Relaxed surfaces of Nb5Ga3B (P63/mcm)

Miller indices refer to the conventional cell with roughly a = 7.8 Å, c = 5.3 Å. A slab's termination, or an adsorbate's site, needn't be the most stable one. Unless it was free, the lattice is the bulk crystal's, which may come from another functional.

A (10-10) slab (4 B, 12 Ga and 20 Nb atoms), relaxed in r2SCAN:
36
Lattice="5.3294 0 0 0 7.7871 0 0 0 26.9264" pbc="T T F"
Ga 3.997 1.528 7.368
Ga 1.332 6.259 7.368
Nb 0 3.894 7.876
Nb 2.665 3.894 7.876
Nb 1.332 0.984 8.476
Nb 3.997 6.803 8.476
B 0 0 10.064
B 2.665 0 10.064
Nb 3.997 1.894 10.117
Ga 1.332 3.119 10.102
Ga 3.997 4.668 10.102
Nb 1.332 5.893 10.117
Nb 1.332 0.931 11.716
Nb 3.997 6.857 11.716
Nb 0 3.894 12.344
Nb 2.665 3.894 12.344
Ga 3.997 1.565 12.798
Ga 1.332 6.222 12.798
Ga 1.332 2.329 14.128
Ga 3.997 5.458 14.128
Nb 0 0 14.582
Nb 2.665 0 14.582
Nb 3.997 2.963 15.21
Nb 1.332 4.824 15.21
Ga 3.997 0.775 16.825
Nb 1.332 1.999 16.809
Nb 3.997 5.788 16.809
Ga 1.332 7.012 16.825
B 0 3.894 16.862
B 2.665 3.894 16.862
Nb 3.997 2.91 18.45
Nb 1.332 4.877 18.45
Nb 0 0 19.05
Nb 2.665 0 19.05
Ga 1.332 2.366 19.558
Ga 3.997 5.422 19.558

A (11-22) slab (10 B, 30 Ga and 50 Nb atoms), relaxed in r2SCAN:
90
Lattice="9.4362 0 0 0 13.4877 0 0 0 24.9003" pbc="T T F"
Ga 9.353 0 7.298
B 6.754 0 7.783
Nb 5.165 1.593 7.805
Ga 9.189 4.024 7.849
Ga 9.189 9.464 7.849
Nb 5.165 11.895 7.805
Nb 1.542 1.998 8.02
Nb 6.42 4.403 8.044
Nb 6.42 9.085 8.044
Nb 1.542 11.49 8.02
Ga 3.746 4.009 8.121
Ga 3.746 9.478 8.121
B 1.785 6.744 8.238
Nb 4.04 6.744 8.318
Nb 8.937 6.744 8.29
Ga 3.191 0 8.602
Nb 7.942 1.713 8.787
Nb 7.942 11.775 8.787
Ga 6.482 6.744 9.447
Nb 1.714 5.062 9.678
Nb 1.714 8.425 9.678
Ga 5.919 2.746 10.142
Ga 5.919 10.742 10.142
Nb 0.864 0 10.223
Nb 5.668 0 10.155
Nb 3.2 2.233 10.154
Nb 7.919 4.575 10.225
Nb 7.919 8.913 10.225
Nb 3.2 11.255 10.154
B 7.963 0 10.297
B 3.161 6.744 10.323
Ga 0.527 2.704 10.459
Ga 0.527 10.784 10.459
Nb 4.749 5.118 10.826
Nb 4.749 8.37 10.826
Ga 9.427 6.744 11.002
Ga 3.355 0 11.739
Nb 7.916 1.625 11.947
Nb 7.916 11.862 11.947
Ga 2.676 4.024 12.217
Ga 2.676 9.463 12.217
Nb 7.016 6.744 12.429
B 0 0 12.45
Nb 4.718 2.241 12.45
Nb 0 4.455 12.45
Nb 2.42 6.744 12.471
B 4.718 6.744 12.45
Nb 0 9.033 12.45
Nb 4.718 11.247 12.45
Ga 6.76 4.024 12.683
Ga 6.76 9.463 12.683
Nb 1.52 1.625 12.954
Nb 1.52 11.862 12.954
Ga 6.081 0 13.161
Ga 0.01 6.744 13.898
Nb 4.688 5.118 14.075
Nb 4.688 8.37 14.075
Ga 8.909 2.704 14.441
Ga 8.909 10.784 14.441
B 1.473 0 14.603
B 6.275 6.744 14.578
Nb 3.768 0 14.746
Nb 8.572 0 14.678
Nb 6.236 2.233 14.747
Nb 1.517 4.575 14.675
Nb 1.517 8.913 14.675
Nb 6.236 11.255 14.747
Ga 3.517 2.746 14.758
Ga 3.517 10.742 14.758
Nb 7.722 5.062 15.223
Nb 7.722 8.425 15.223
Ga 2.954 6.744 15.453
Nb 1.494 1.713 16.114
Nb 1.494 11.775 16.114
Ga 6.245 0 16.298
Nb 0.499 6.744 16.61
Nb 5.396 6.744 16.582
B 7.651 6.744 16.662
Ga 5.69 4.009 16.779
Ga 5.69 9.478 16.779
Nb 7.894 1.998 16.88
Nb 3.016 4.403 16.856
Nb 3.016 9.085 16.856
Nb 7.894 11.49 16.88
B 2.683 0 17.118
Nb 4.271 1.593 17.095
Ga 0.247 4.024 17.052
Ga 0.247 9.464 17.052
Nb 4.271 11.895 17.095
Ga 0.083 0 17.602

A (21-31) slab (10 B, 30 Ga and 50 Nb atoms), relaxed in r2SCAN with the first 30 atoms held:
90
Lattice="9.4362 0 0 2.8067 12.8985 0 0 0 25.9311" pbc="T T F"
Nb 6.047 6.962 10.89
Ga 8.059 9.097 10.95
Ga 4.846 11.673 10.957
Nb 10.738 8.673 11.222
Nb 3.037 1.501 11.38
Nb 6.223 0.699 11.606
Ga 7.841 5.059 11.643
B 4.515 5.623 11.989
Ga 10.625 6.188 12.335
Nb 2.807 10.548 12.372
Nb 5.992 9.746 12.597
Nb 7.728 2.574 12.755
Ga 0.97 2.15 13.027
Ga 6.99 12.473 13.021
Nb 2.983 4.285 13.088
Nb 3.708 7.471 13.122
B 6.02 7.498 13.139
Nb 8.332 7.525 13.155
Nb 9.057 10.711 13.189
Ga 11.069 12.846 13.25
Ga 5.049 2.523 13.256
Nb 4.312 12.422 13.522
Nb 6.047 5.25 13.68
Nb 9.233 4.448 13.905
Ga 10.851 8.808 13.942
B 7.525 9.372 14.288
Ga 4.198 9.937 14.635
Nb 3.01 1.398 14.672
Nb 6.196 0.596 14.897
Nb 10.738 6.323 15.055
Ga 7.456 11.825 7.782
Nb 6.308 2.973 7.932
B 10.955 11.459 7.886
Nb 9.398 2.243 8.21
B 12.111 12.729 8.202
Ga 10.41 4.889 8.311
Nb 4.562 7.889 8.293
Ga 7.376 7.708 8.412
Ga 5.054 5.298 8.587
Ga 1.905 8.055 8.634
Nb 9.299 9.985 8.619
Nb 2.15 0.027 8.675
Nb 7.096 0.215 8.728
Nb 3.114 3.357 8.777
Nb 7.732 4.885 8.9
Nb 3.017 10.609 9.144
Ga 4.684 1.274 9.228
Nb 5.984 9.848 9.23
B 1.537 1.935 9.68
Nb 9.275 6.76 10.019
Ga 7.677 2.514 10.154
Nb 2.99 6.013 10.247
Nb 7.556 11.71 10.428
Ga 10.283 11.352 10.746
Nb 9.454 0.556 10.752
Ga 4.004 8.693 10.772
Nb 10.142 3.733 10.879
B 3.027 3.777 10.919
Nb 5.339 3.77 10.875
Ga 7.16 3.331 15.293
Ga 4.037 5.988 15.352
Nb 6.697 11.238 15.412
B 9.012 11.221 15.365
Nb 11.335 11.271 15.398
Nb 9.194 1.558 15.493
Ga 1.765 3.645 15.498
Nb 6.042 8.065 15.458
Ga 8.055 6.246 15.562
Nb 4.474 3.337 15.835
Nb 9.05 8.972 16.041
Ga 4.372 12.555 16.145
Nb 2.728 8.24 16.276
B 7.684 0.169 16.58
Ga 4.419 0.854 17.032
Nb 9.143 4.21 17.141
Nb 6.057 5.12 17.08
Nb 4.298 10.149 17.375
Nb 8.905 11.691 17.498
Nb 6.935 2.041 17.581
Nb 1.96 2.065 17.591
Nb 2.771 5.108 17.557
Ga 10.103 6.873 17.657
Ga 6.99 9.749 17.728
B 9.19 2.079 17.92
Ga 4.642 7.27 17.859
Nb 7.452 7.148 17.989
Ga 11.017 10.097 17.962
Nb 12.044 12.68 18.067
Nb 5.677 12.064 18.376
Ga 4.441 3.203 18.518

A (10-12) slab (10 B, 30 Ga and 50 Nb atoms), relaxed in r2SCAN:
90
Lattice="7.7871 0 0 0 14.5024 0 0 0 27.1712" pbc="T T F"
Ga 6.214 2.123 7.762
Ga 5.463 9.304 7.758
B 7.771 13.792 7.988
Nb 0.238 4.056 8.231
Nb 3.663 11.24 8.238
Nb 0.936 1.207 8.254
Nb 3.014 8.376 8.323
Ga 0.891 6.706 8.388
Ga 3.079 14.015 8.492
Nb 5.827 14.102 8.814
Nb 5.869 6.872 8.888
Nb 3.784 2.057 8.956
Nb 0.076 9.168 9.02
Ga 6.201 11.392 9.343
Ga 5.462 4.224 9.351
Nb 2.94 5.264 9.429
Nb 0.98 12.478 9.388
B 7.778 14.485 9.825
B 3.925 7.226 9.918
Ga 1.566 3.02 10.241
Ga 2.307 10.221 10.209
Nb 6.836 2.026 10.554
Nb 7.772 5.193 10.597
Nb 4.84 9.273 10.581
Nb 3.906 12.385 10.602
Nb 1.876 0.482 11.104
Ga 4.621 0.526 11.119
Nb 2.003 7.717 11.132
Ga 7.032 7.771 11.2
Nb 3.927 3.12 11.464
Nb 7.744 10.351 11.466
Nb 4.846 6.203 11.75
Nb 6.83 13.481 11.692
Ga 1.573 12.491 12.133
Ga 2.31 5.226 12.158
B 7.783 0.965 12.339
B 3.88 8.204 12.355
Ga 6.245 3.98 12.573
Ga 5.441 11.243 12.569
Nb 0.942 2.982 13.014
Nb 2.937 10.237 12.982
Nb 7.762 6.128 13.19
Nb 3.921 13.395 13.158
Ga 3.143 1.469 13.586
Nb 5.895 1.469 13.586
Ga 0.741 8.72 13.586
Nb 5.764 8.72 13.586
Nb 3.921 4.045 14.013
Nb 7.762 11.312 13.981
Nb 2.937 7.203 14.19
Nb 0.942 14.458 14.158
Ga 5.441 6.197 14.602
Ga 6.245 13.46 14.599
B 7.783 1.973 14.832
B 3.88 9.236 14.816
Ga 1.573 4.949 15.038
Ga 2.31 12.214 15.013
Nb 4.846 11.237 15.422
Nb 6.83 3.959 15.479
Nb 7.744 7.089 15.705
Nb 3.927 14.32 15.708
Nb 2.003 9.723 16.039
Ga 7.032 9.669 15.971
Ga 4.621 2.411 16.052
Nb 1.876 2.456 16.067
Nb 6.836 0.912 16.617
Nb 3.906 5.055 16.569
Nb 4.84 8.167 16.59
Nb 7.772 12.248 16.574
Ga 1.566 14.42 16.93
Ga 2.307 7.219 16.962
B 7.778 2.955 17.346
B 3.925 10.214 17.253
Nb 2.94 12.176 17.742
Nb 0.98 4.962 17.783
Ga 6.201 6.048 17.828
Ga 5.462 13.216 17.82
Nb 3.784 0.88 18.215
Nb 0.076 8.272 18.152
Nb 5.869 10.568 18.283
Nb 5.827 3.338 18.357
Ga 3.079 3.425 18.679
Nb 3.014 9.064 18.848
Ga 0.891 10.734 18.783
Nb 0.936 1.731 18.918
Nb 3.663 6.2 18.933
Nb 0.238 13.384 18.94
B 7.771 3.648 19.183
Ga 6.214 0.815 19.409
Ga 5.463 8.136 19.413

A (10-11) slab (12 B, 36 Ga and 60 Nb atoms), relaxed in r2SCAN:
108
Lattice="9.4362 0 0 3.0099 14.1866 0 0 0 27.3851" pbc="T T F"
Nb 10.397 12.11 7.729
Nb 5.943 12.017 7.791
B 8.233 12.436 7.789
Nb 6.577 2.551 8.117
Ga 6.001 9.391 8.105
Ga 9.328 2.475 8.215
Nb 3.241 9.898 8.154
Ga 9.979 9.548 8.337
Ga 3.849 2.724 8.434
Nb 4.84 0.211 8.696
Nb 1.857 0.76 8.678
Ga 6.18 5.382 8.686
Ga 3.378 12.695 8.74
Nb 1.891 7.153 8.812
Nb 7.78 7.56 8.894
B 3.416 5.614 9.268
B 9.304 12.816 9.434
Nb 7.897 0.374 9.54
Nb 7.892 11.023 9.516
Nb 1.808 4.022 9.649
Nb 4.725 7.483 9.672
Nb 7.866 3.693 10.087
Nb 4.703 10.746 10.139
Ga 9.424 5.906 10.156
Ga 6.161 13.079 10.271
Nb 10.972 11.502 10.508
Ga 5.909 1.866 10.619
Ga 2.707 8.993 10.647
Nb 4.721 4.349 10.695
Ga 0.475 1.913 10.843
Nb 9.417 8.514 10.831
Nb 3.155 1.523 10.883
Ga 6.73 9.029 10.972
Nb 2.451 6.427 11.558
Nb 7.06 6.431 11.608
Nb 3.819 13.507 11.629
Nb 8.675 13.494 11.584
B 10.953 13.511 11.59
B 4.734 6.413 11.659
Ga 8.912 10.854 12.212
Ga 2.706 3.817 12.309
Nb 9.462 4.227 12.255
Nb 6.217 11.335 12.316
Nb 7.904 1.391 12.633
Ga 3.528 10.992 12.614
Ga 6.79 3.916 12.655
Nb 4.713 8.472 12.713
Nb 4.731 2.129 12.993
Ga 9.543 6.864 13.02
Nb 10.915 9.218 13.009
Ga 6.347 13.98 13.036
B 9.405 0.008 13.68
Nb 1.506 1.719 13.66
Nb 4.717 5.375 13.725
B 6.254 7.086 13.705
Nb 7.757 8.817 13.719
Nb 10.912 12.462 13.666
Ga 2.886 7.299 14.349
Ga 6.116 0.229 14.365
Nb 1.492 4.964 14.392
Nb 7.754 12.062 14.376
Ga 8.869 3.178 14.73
Nb 4.52 12.808 14.672
Nb 7.755 5.702 14.753
Ga 5.705 10.288 14.771
Nb 6.197 2.866 15.13
Ga 3.517 3.277 15.076
Nb 3.016 9.945 15.069
Ga 9.757 10.426 15.173
B 1.489 0.68 15.726
Nb 3.772 0.666 15.827
Nb 8.599 0.662 15.777
Nb 5.414 7.772 15.756
B 7.717 7.769 15.795
Nb 9.994 7.786 15.801
Ga 11.939 12.251 16.413
Ga 5.748 5.18 16.542
Nb 3.068 5.57 16.502
Nb 9.252 12.766 16.554
Nb 1.502 2.745 16.691
Ga 6.526 12.287 16.738
Ga 9.751 5.227 16.766
Nb 7.697 9.778 16.877
Ga 3.072 8.201 17.114
Ga 6.235 1.187 17.229
Nb 4.53 10.534 17.246
Nb 7.794 3.4 17.298
Nb 4.415 3.071 17.736
Nb 4.508 13.797 17.713
Nb 7.762 6.719 17.845
Nb 10.777 10.257 17.869
B 9.365 8.464 17.951
B 2.807 1.479 18.117
Nb 10.889 13.72 18.491
Ga 5.855 8.585 18.645
Nb 7.342 14.127 18.573
Ga 9.479 1.712 18.699
Nb 4.366 6.333 18.707
Nb 10.82 6.882 18.689
Ga 2.374 4.37 18.951
Ga 8.69 11.732 19.048
Ga 6.331 4.619 19.17
Nb 5.992 11.382 19.231
Nb 9.082 4.542 19.268
Ga 3.232 11.889 19.28
B 10.437 8.844 19.596
Nb 3.29 9.263 19.594
Nb 8.272 9.17 19.656

A (21-32) slab (12 B, 36 Ga and 60 Nb atoms), relaxed in r2SCAN:
108
Lattice="9.4362 0 0 3.4163 16.1024 0 0 0 25.2176" pbc="T T F"
Nb 7.751 4.715 7.539
Ga 7.689 7.772 7.469
Nb 9.811 13.259 7.483
Ga 4.966 4.598 7.631
B 9.348 0.162 7.819
Ga 1.014 4.725 7.82
Nb 3.175 14.031 7.829
Nb 9.449 9.82 7.855
Ga 11.68 11.436 8.073
Nb 2.077 0.059 8.229
Nb 10.544 16.058 8.25
Nb 3.048 3.013 8.508
B 10.871 8.211 8.462
Ga 7.646 11.699 8.525
Nb 9.364 2.293 8.616
Ga 5.003 8.477 8.579
Nb 4.977 11.147 8.563
Nb 3.041 6.417 8.685
Ga 4.601 0.917 9.123
Nb 6.436 6.162 9.204
Ga 5.501 13.712 9.179
Nb 8.226 14.265 9.184
Nb 9.464 6.868 9.406
Nb 6.385 2.936 9.452
Ga 10.794 13.944 9.849
B 7.877 1.216 9.906
B 9.785 9.118 9.861
Nb 7.413 9.31 9.885
Nb 2.635 9.363 9.852
Ga 8.438 4.492 10.101
Ga 4.377 4.694 10.321
Nb 9.702 11.474 10.341
Nb 3.424 15.656 10.27
Ga 1.752 1.628 10.443
Nb 1.731 4.334 10.432
Nb 3.488 12.31 10.413
Nb 4.823 7.287 11.02
Nb 6.653 15.461 10.969
Ga 4.934 10.059 11.076
Nb 6.339 0.162 11.241
Ga 2.126 6.946 11.227
Nb 6.637 12.155 11.217
Ga 7.523 7.115 11.55
Nb 4.08 2.383 11.711
B 6.38 2.396 11.712
Nb 8.676 2.36 11.736
B 8.152 10.489 11.697
Ga 8.713 13.807 11.858
Nb 6.42 4.646 12.148
Nb 9.632 8.79 12.136
Ga 4.65 14.047 12.179
Nb 9.586 5.449 12.322
Ga 11.481 10.826 12.267
Nb 11.417 13.53 12.35
Nb 1.638 0.528 12.868
Nb 3.47 8.608 12.896
Ga 8.406 0.01 13.039
Ga 1.575 3.231 12.95
Nb 3.424 5.267 13.082
Nb 6.636 9.412 13.07
Ga 4.343 0.25 13.359
B 4.903 3.568 13.52
Nb 4.38 11.698 13.482
B 6.676 11.661 13.505
Nb 8.976 11.674 13.507
Ga 5.533 6.942 13.668
Nb 6.419 1.902 14
Ga 10.929 7.112 13.991
Nb 6.717 13.895 13.976
Ga 8.122 3.998 14.141
Nb 8.233 6.771 14.198
Nb 9.819 14.699 14.248
Nb 9.568 1.747 14.805
Nb 11.325 9.723 14.785
Ga 11.304 12.429 14.774
Nb 3.353 2.584 14.876
Ga 8.678 9.363 14.897
Nb 3.611 14.503 14.948
Ga 4.618 9.565 15.116
Nb 5.643 4.747 15.332
B 5.178 12.841 15.312
Ga 2.262 0.114 15.369
Nb 10.421 4.694 15.366
B 3.27 4.939 15.356
Nb 3.591 7.189 15.812
Nb 6.67 11.121 15.766
Ga 7.554 0.345 16.039
Nb 6.619 7.896 16.014
Nb 8.246 15.895 16.034
Ga 8.455 13.14 16.095
Nb 10.014 7.64 16.533
Ga 8.052 5.58 16.639
Nb 3.692 11.764 16.602
Ga 5.41 2.358 16.693
Nb 8.079 2.911 16.655
Nb 10.008 11.044 16.709
B 2.184 5.847 16.755
Nb 10.979 13.998 16.989
Nb 5.928 14.101 16.968
Ga 1.376 2.622 17.144
Nb 0.444 0.027 17.389
Nb 3.607 4.237 17.363
Ga 2.606 9.332 17.398
B 3.708 13.895 17.399
Ga 8.09 9.459 17.587
Nb 3.244 0.798 17.735
Ga 5.367 6.286 17.749
Nb 5.305 9.343 17.678

A (11-21) slab (8 B, 24 Ga and 40 Nb atoms), relaxed in r2SCAN with the first 26 atoms held:
72
Lattice="9.4362 0 0 -0.2032 9.434 0 0 0 26.5467" pbc="T T F"
Ga 5.049 5.159 11.113
B 1.505 1.538 11.274
Nb 7.728 4.682 11.274
Nb 4.515 7.827 11.274
Ga 7.193 7.35 11.435
Ga 7.615 2.001 11.747
Ga 1.836 7.656 11.747
Nb 9.206 9.406 12.014
Nb 3.037 0.763 12.823
Nb 0.698 3.053 12.823
B 3.01 3.075 12.846
Nb 9.233 6.22 12.846
Nb 6.02 9.365 12.846
Nb 5.322 3.098 12.869
Nb 2.983 5.388 12.869
Nb 6.047 6.179 13.678
Ga 7.841 4.15 13.945
Ga 3.98 7.929 13.945
Ga 8.059 8.235 14.257
Nb 7.728 1.469 14.418
B 4.515 4.613 14.418
Nb 1.302 7.758 14.418
Ga 0.97 0.992 14.579
Ga 5.049 1.297 14.891
Ga 1.188 5.076 14.891
Nb 2.983 3.048 15.158
Nb 0.079 0.081 7.587
Ga 7.441 1.805 7.657
Ga 1.645 7.478 7.657
Ga 1.926 1.968 7.885
Nb 4.54 1.808 8.155
Ga 4.423 4.519 8.232
Nb 1.709 4.578 8.155
B 7.912 8.085 8.429
Ga 8.469 4.645 8.634
Ga 4.462 8.567 8.634
Nb 6.316 6.453 9.101
Nb 6.237 3.161 9.638
Nb 3.025 6.303 9.638
B 9.136 9.335 9.735
Nb 2.275 0.021 9.767
Nb 7.062 0.028 9.768
Nb -0.028 2.275 9.767
Nb -0.124 7.061 9.768
Nb 3.03 3.096 10.439
Ga 4.79 1.084 10.789
Ga 0.981 4.812 10.789
B 5.99 6.12 15.918
Nb 6.031 3.813 15.984
Nb 3.682 6.112 15.984
Nb 8.305 6.137 15.987
Nb 5.956 8.436 15.987
Nb 9.232 3.015 16.062
Nb 2.815 9.294 16.062
Nb 9.046 9.243 16.844
Ga 7.153 1.507 16.952
Ga 1.353 7.184 16.952
Ga 1.887 1.928 17.535
B 7.481 7.644 17.529
Nb 4.581 1.375 17.598
Nb 1.276 4.609 17.598
Ga 3.968 4.055 17.882
Nb 5.898 6.026 18.091
Ga 8.034 4.384 18.195
Ga 4.21 8.126 18.195
Nb 9.012 1.834 18.891
Nb 9.044 6.89 18.892
Nb 1.639 9.05 18.891
Nb 6.694 9.19 18.892
Nb 6.128 2.763 19.048
Nb 2.631 6.186 19.048
B 8.9 9.094 19.377

A (10-11) slab (6 B, 18 Ga and 30 Nb atoms), relaxed in r2SCAN with the first 20 atoms held:
54
Lattice="7.7871 0 0 3.8936 8.5954 0 0 0 26.725" pbc="T T F"
Ga 1.56 2.945 10.972
B 0 0 11.602
Nb 6.842 2.11 11.632
Nb 4.839 6.485 11.571
Ga 10.121 5.65 12.231
Nb 3.894 3.416 12.299
Nb 1.89 0.826 12.647
Ga 4.668 0.826 12.647
Nb 7.787 6.832 12.996
Ga 6.228 4.598 13.063
B 7.787 1.652 13.693
Nb 8.732 3.762 13.723
Nb 10.736 8.137 13.662
Ga 5.453 7.302 14.322
Nb 3.894 5.068 14.389
Ga 3.119 2.478 14.738
Nb 5.897 2.478 14.738
Nb 7.787 8.484 15.086
Ga 9.347 6.25 15.154
Nb 0.945 1.194 15.753
B 4.137 5.496 7.468
Nb 4.67 3.376 7.731
Nb 10.793 7.382 7.748
Nb 3.747 0.091 8.133
Ga 2.225 2.426 8.077
Ga 8.536 6.124 8.342
Ga 6.239 1.24 8.678
Nb 5.831 6.195 8.687
Nb 7.655 3.504 8.798
Nb 2.938 4.851 9.403
Nb 0.966 0.488 9.585
B 3.9 6.958 9.626
Nb 3.953 1.772 10.132
Ga 5.442 4.063 10.237
Ga 7.033 7.816 10.607
Nb 9.784 7.804 10.586
Nb 7.793 5.179 10.867
B 7.801 3.324 15.764
Nb 6.851 5.392 15.81
Ga 6.211 0.402 16.465
Nb 3.867 6.78 16.51
Ga 4.628 4.111 16.739
Nb 9.658 4.176 16.794
Ga 6.275 7.828 17.228
Nb 3.782 1.569 17.292
Nb 6.8 2.877 17.732
Nb 8.77 6.956 17.771
B 7.901 4.876 18.096
Ga 1.514 2.243 18.635
Nb 5.897 5.611 18.643
Nb 4.061 8.507 18.557
Ga 3.163 5.732 18.951
Ga 5.543 0.769 19.12
Nb 4.271 3.28 19.222
